Relaxed point defects in CaTa2N2 (R-3m)

Each is one defect in a periodic cell, named by the atoms that it adds and removes. Nearby atoms may have rearranged, and its site needn't be the most stable one. Unless it was free, the lattice is the bulk crystal's, which may come from another functional.

Cu in place of one Ca atom (Ca11CuN24Ta24), relaxed in r2SCAN:
60
Lattice="9.3934 0 0 1.5656 6.3272 7.8983 -4.6967 -4.5194 7.8983" pbc="T T T"
Cu 0.004 0.003 0.73
N 1.591 -0.911 1.631
N 4.702 -0.891 1.598
N 7.813 -0.909 1.635
Ta 1.58 0.907 2.794
Ta 4.7 0.903 2.769
Ta 7.823 0.911 2.8
Ta -1.56 -2.708 5.109
Ta 1.568 -2.708 5.109
Ta 4.701 -2.733 5.12
Ta 0.003 0.005 5.124
Ta 3.141 -0.003 5.114
Ta 6.261 0 5.116
Ta 1.571 2.711 5.111
Ta 4.7 2.717 5.112
Ta 7.831 2.721 5.117
N 1.569 4.513 6.205
N -1.566 -0.909 6.281
N 1.574 -0.908 6.28
N 4.699 -0.92 6.28
N 0.007 1.818 6.28
N 3.133 1.818 6.279
N 6.264 1.814 6.281
N 4.69 4.532 6.27
N 7.841 4.536 6.275
Ca -3.16 -1.874 7.882
Ca 3.169 -1.876 7.884
Ca 0.004 -1.816 7.893
Ca -1.562 0.907 7.889
Ca 1.576 0.904 7.892
Ca 4.695 0.907 7.886
Ca 6.266 3.63 7.886
Ca 0.044 3.682 7.881
Ca 3.095 3.682 7.878
N -1.568 -2.718 9.506
N 1.578 -2.717 9.512
N 4.702 -2.693 9.536
N 0.008 -0.003 9.497
N 3.136 -0.011 9.498
N 6.264 -0.009 9.497
N 1.572 2.724 9.5
N 4.694 2.72 9.493
N 7.838 2.723 9.494
Ta -1.561 -0.901 10.662
Ta 1.569 -0.898 10.665
Ta 4.702 -0.897 10.664
Ta 0.004 1.81 10.662
Ta 3.135 1.811 10.662
Ta 6.268 1.807 10.654
Ta 1.569 4.512 10.687
Ta 4.704 4.517 10.662
Ta 7.828 4.518 10.662
Ta -1.581 0.918 13.014
Ta 1.57 0.907 13.006
Ta 4.721 0.919 13.017
N -1.551 2.719 14.104
N 4.686 2.721 14.104
N 1.569 2.71 14.175
Ca -0.058 1.814 15.778
Ca 3.197 1.815 15.779

Cu in place of one Ta atom (Ca12CuN24Ta23), relaxed in r2SCAN:
60
Lattice="9.3934 0 0 1.5656 6.3272 7.8983 -4.6967 -4.5194 7.8983" pbc="T T T"
Ca 0.002 -0.003 0.011
Ca 3.134 0.001 0.007
N 1.574 -0.911 1.611
N 4.697 -0.9 1.613
N 7.818 -0.9 1.618
Ta 1.571 0.904 2.771
Ta 4.699 0.909 2.775
Ta 7.82 0.914 2.781
Cu 0.016 -0.032 4.938
Ta 4.696 -2.722 5.096
Ta 1.56 -2.639 5.149
Ta 3.093 -0.032 5.149
Ta 4.695 2.704 5.127
Ta -1.564 -2.647 5.154
Ta 6.304 -0.034 5.151
Ta 1.509 2.682 5.157
Ta 7.886 2.673 5.158
N -1.671 -0.966 6.315
N 1.664 -0.961 6.312
N 4.695 -0.89 6.263
N 3.121 1.803 6.271
N 6.273 1.805 6.274
N -0.002 1.937 6.316
N 1.581 4.522 6.264
N 4.703 4.514 6.271
N 7.807 4.534 6.268
Ca 1.559 -4.509 7.909
Ca 0 -1.786 7.878
Ca 3.147 -1.819 7.93
Ca 6.242 -1.823 7.927
Ca -1.549 0.891 7.878
Ca 1.549 0.894 7.878
Ca 4.696 0.9 7.908
Ca 3.133 3.613 7.902
Ca 6.263 3.618 7.909
Ca 9.39 3.649 7.93
N -1.571 -2.722 9.519
N 1.569 -2.718 9.518
N 4.697 -2.707 9.522
N -0.004 0 9.503
N 3.129 0.007 9.508
N 6.267 -0.002 9.507
N 1.562 2.723 9.512
N 4.699 2.705 9.509
N 7.829 2.706 9.508
Ta -1.562 -0.905 10.673
Ta 1.564 -0.895 10.679
Ta 4.698 -0.935 10.69
Ta 0.001 1.809 10.668
Ta 3.13 1.793 10.67
Ta 6.266 1.802 10.663
Ta 1.568 4.509 10.66
Ta 4.681 4.53 10.681
Ta 7.845 4.537 10.687
Ta -1.576 0.909 13.018
Ta 1.577 0.911 13.027
Ta 4.693 0.927 13.006
N -1.562 2.697 14.165
N 1.562 2.733 14.171
N 4.695 2.697 14.169

Cu in place of one N atom (Ca12CuN23Ta24), relaxed in r2SCAN:
60
Lattice="9.3934 0 0 1.5656 6.3272 7.8983 -4.6967 -4.5194 7.8983" pbc="T T T"
N 1.574 -0.911 1.603
N 4.69 -0.896 1.609
N 7.825 -0.897 1.603
Ta 1.546 0.869 2.772
Ta 4.692 0.925 2.752
Ta 7.854 0.87 2.773
Ta -1.574 -2.699 5.134
Ta 1.572 -2.713 5.107
Ta 4.696 -2.706 5.127
Ta 0 0.001 5.139
Ta 3.135 -0.003 5.109
Ta 6.256 -0.001 5.117
Ta 1.556 2.713 5.141
Ta 4.697 2.718 5.127
Ta 7.836 2.715 5.144
N -1.575 -0.898 6.289
N 1.576 -0.912 6.279
N 4.696 -0.904 6.289
N 0 1.807 6.298
N 3.149 1.814 6.28
N 6.245 1.82 6.283
N 1.564 4.518 6.294
N 4.694 4.523 6.299
N 7.83 4.518 6.292
Ca 0.004 -1.912 7.792
Ca 1.661 0.95 7.797
Ca 7.733 0.958 7.803
Ca -3.125 -1.802 7.904
Ca 3.124 -1.807 7.896
Ca 4.698 0.901 7.903
Ca 0.001 3.608 7.913
Ca 3.139 3.628 7.899
Ca 6.253 3.633 7.898
Ca 4.688 6.317 7.898
Ca 7.839 6.314 7.895
N -1.585 -2.74 9.531
N 1.581 -2.737 9.53
N 4.701 -2.732 9.506
Cu 0.002 0.002 9.469
N 3.162 -0.004 9.531
N 6.235 0 9.533
N 1.577 2.741 9.536
N 4.696 2.711 9.514
N 7.817 2.746 9.538
Ta -1.729 -1.001 10.741
Ta 1.73 -1.007 10.737
Ta 4.698 -0.926 10.674
Ta 3.127 1.805 10.657
Ta 6.27 1.807 10.664
Ta -0.003 2.008 10.739
Ta 4.704 4.508 10.675
Ta 1.585 4.552 10.676
Ta 7.802 4.569 10.674
Ta -1.561 0.903 13.033
Ta 1.56 0.898 13.028
Ta 4.696 0.9 13.022
N -1.568 2.716 14.187
N 1.566 2.692 14.173
N 4.697 2.709 14.181
Ca 6.26 1.807 15.79
